Relaxed crystal structures

Mg12CTe8Se4 (P1), no spin, relaxed in r2SCAN+rVV10:
{"group": "P1", "cell": {"a": 7.563, "b": 13.332, "c": 7.503, "alpha": 90.3, "beta": 105.47, "gamma": 93.29}, "sites": [["Mg", "1a", 0, 0.0735, 0], ["Mg", "1a", -0.0467, 0.9246, 0.48], ["Mg", "1a", 0.483, 0.5317, -0.0969], ["Mg", "1a", 0.4235, 0.4537, 0.4802], ["Mg", "1a", -0.0259, 0.2407, 0.5319], ["Mg", "1a", -0.0173, 0.7621, 0.0049], ["Mg", "1a", 0.4257, 0.7505, 0.4639], ["Mg", "1a", 0.5344, 0.2894, 0.9912], ["Mg", "1a", 0.023, 0.4215, 0.0409], ["Mg", "1a", -0.072, 0.5882, 0.4984], ["Mg", "1a", 0.4989, 0.9166, -0.0069], ["Mg", "1a", 0.509, 0.0843, 0.482], ["Te", "1a", 0.3832, 0.0971, 0.1023], ["Te", "1a", 0.3331, 0.9251, 0.6089], ["Te", "1a", 0.841, 0.5827, 0.1185], ["Te", "1a", 0.8206, 0.404, 0.6646], ["Te", "1a", 0.3659, 0.2576, 0.6051], ["Te", "1a", 0.3553, 0.7357, 0.0861], ["Te", "1a", 0.8056, 0.7564, 0.6249], ["Te", "1a", 0.8916, 0.243, 0.1545], ["Se", "1a", 0.3686, 0.4214, 0.1342], ["Se", "1a", 0.2784, 0.5973, 0.5945], ["Se", "1a", 0.8568, 0.9189, 0.1236], ["Se", "1a", 0.8562, 0.0775, 0.6409], ["C", "1a", 0.5594, 0.3918, 0.7549]]}

Mg3Te2Se (Cc), relaxed in r2SCANh:
{"group": "Cc", "cell": {"a": 7.693, "b": 13.335, "c": 7.68, "beta": 109.34}, "sites": [["Mg", "4a", 0, 0.0736, 0], ["Mg", "4a", 0.0055, 0.2392, 0.522], ["Mg", "4a", 0.0303, 0.4161, 0.0224], ["Te", "4a", 0.3852, 0.0842, 0.1389], ["Te", "4a", 0.3873, 0.2538, 0.6388], ["Se", "4a", 0.3869, 0.42, 0.1401]]}
